Relaxed structures: In0.25Al0.5625Ga0.1875As/In0.0625Al0.5Ga0.4375As on In0.25Al0.75As(001)

Each layer is strained to the substrate's lattice, and an alloy is one quasirandom cell.

Bulk In0.25Al0.5625Ga0.1875As, strained in its (001) plane (9 Al, 16 As, 3 Ga and 4 In atoms), relaxed in r2SCAN+rVV10:
32
Lattice="8.1614 0 0 0 8.1614 0 0 0 11.5177" pbc="T T T"
Ga 0.014 4.135 0.69
Al 4.067 4.125 0.69
In 0.013 8.117 0.698
Al 4.066 8.112 0.697
As 2.042 4.191 2.094
As 6.121 4.174 2.075
As 2.139 8.058 2.184
As 6.025 8.069 2.161
In 2.053 2.065 3.622
In 6.109 2.062 3.623
Al 2.051 6.103 3.618
Ga 6.107 6.102 3.618
As 0.012 6.125 5.019
As 4.064 6.103 5.04
As 0.001 2.04 5.213
As 4.081 2.041 5.239
Ga 0.018 4.13 6.501
Al 4.067 4.121 6.497
Al 0.015 8.117 6.509
Al 4.064 8.107 6.508
As 6.109 4.187 7.835
As 2.058 4.094 7.921
As 2.039 8.15 7.945
As 6.12 8.051 7.858
Al 2.059 2.058 9.342
In 6.101 2.054 9.335
Al 2.057 6.107 9.331
Al 6.105 6.105 9.33
As 8.16 6.031 10.662
As 4.081 6.119 10.749
As 0.093 2.137 10.796
As 3.985 2.037 10.884

Bulk In0.0625Al0.5Ga0.4375As, strained in its (001) plane (8 Al, 16 As, 7 Ga and 1 In atoms), relaxed in r2SCAN+rVV10:
32
Lattice="8.1614 0 0 0 8.1614 0 0 0 11.2066" pbc="T T T"
In -0.001 0.002 0.703
Ga 4.082 4.083 0.697
Ga 8.159 4.084 0.695
Al 4.084 8.16 0.704
As 2.039 4.08 2.102
As 6.121 4.079 2.103
As 2.138 0.001 2.186
As 6.028 0.001 2.186
Al 2.054 2.057 3.524
Al 6.107 2.055 3.53
Al 2.054 6.105 3.52
Ga 6.107 6.102 3.526
As 0.001 2.039 4.902
As 4.08 2.051 4.927
As 0.001 6.122 4.903
As 4.078 6.111 4.928
Al 4.081 -0.001 6.31
Al 8.16 0 6.308
Al 4.08 4.082 6.298
Ga 8.16 4.082 6.301
As 2.04 0 7.704
As 6.121 0 7.702
As 2.053 4.078 7.678
As 6.108 4.08 7.676
Al 2.055 2.056 9.083
Ga 6.107 2.058 9.084
Ga 2.055 6.101 9.08
Ga 6.107 6.102 9.08
As 0.001 2.134 10.425
As 0 6.033 10.427
As 4.081 2.04 10.506
As 4.081 6.121 10.505

A superlattice of the two layers (24 Al, 48 As, 15 Ga and 9 In atoms), relaxed in r2SCAN:
96
Lattice="8.1614 0 0 0 8.1614 0 0 0 34.0864" pbc="T T T"
Ga 8.155 4.127 0.703
Al 4.086 8.127 0.719
In 8.157 8.138 0.699
Al 4.085 4.115 0.754
As 2.029 4.177 2.102
As 6.131 4.179 2.122
As 2.134 8.073 2.173
As 6.03 8.069 2.19
In 2.049 2.063 3.636
In 6.112 2.061 3.647
Al 2.047 6.108 3.604
Ga 6.113 6.107 3.645
As 0.023 6.129 5.025
As 4.055 6.105 5.039
As 0.003 2.039 5.227
As 4.077 2.042 5.248
Ga 0.019 4.132 6.503
Al 4.062 4.125 6.498
Al 0.018 8.116 6.509
Al 4.06 8.107 6.506
As 6.108 4.189 7.832
As 6.121 8.049 7.844
As 2.056 4.094 7.921
As 2.037 8.15 7.937
In 6.104 2.048 9.321
Al 2.054 2.052 9.33
Al 2.052 6.111 9.317
Al 6.108 6.11 9.317
As 0 6.038 10.649
As 4.079 6.13 10.717
As 0.094 2.128 10.788
As 3.981 2.023 10.859
Al 4.063 4.126 12.143
Ga 0.016 4.135 12.183
In 0.018 8.113 12.219
Al 4.062 8.106 12.2
As 6.097 4.172 13.524
As 2.065 4.2 13.561
As 2.149 8.048 13.707
As 6.016 8.063 13.666
In 2.086 2.09 15.095
In 6.078 2.083 15.088
Al 2.074 6.075 15.125
Ga 6.079 6.07 15.087
As 8.151 6.016 16.439
As 8.159 2.141 16.612
As 4.084 6.092 16.572
As 4.086 2.05 16.748
Ga 8.155 4.123 18.008
Al 4.086 8.117 18.021
In 8.158 8.113 17.993
Ga 4.085 4.115 18.055
As 2.028 4.106 19.426
As 6.131 4.101 19.433
As 2.131 8.138 19.488
As 6.034 8.142 19.493
Al 2.05 2.052 20.808
Al 6.112 2.051 20.82
Al 2.051 6.109 20.851
Ga 6.112 6.107 20.858
As 0.003 2.037 22.193
As 4.079 2.05 22.211
As 0.003 6.125 22.224
As 4.079 6.112 22.244
Al 0.001 0.006 23.604
Al 4.081 0.005 23.604
Ga 0 4.078 23.598
Al 4.081 4.076 23.594
As 2.039 0.003 24.99
As 6.124 0.003 24.987
As 2.054 4.076 24.972
As 6.11 4.077 24.969
Al 2.053 2.052 26.365
Ga 6.112 2.052 26.367
Ga 2.052 6.106 26.365
Ga 6.111 6.108 26.366
As 0.003 2.128 27.707
As 0.001 6.04 27.72
As 4.081 2.028 27.769
As 4.082 6.132 27.78
Ga 4.082 4.075 29.138
In 0.002 0.01 29.209
Al 4.083 0.007 29.193
Ga -0.001 4.077 29.177
As 6.097 4.065 30.55
As 2.064 4.07 30.554
As 2.146 0.017 30.688
As 6.021 0.013 30.682
Al 2.082 2.083 32.021
Al 6.083 2.078 32.019
Al 2.078 6.086 31.964
Ga 6.078 6.079 31.965
As 8.159 2.148 33.336
As 8.16 6.031 33.263
As 4.077 6.097 33.401
As 4.087 2.063 33.475
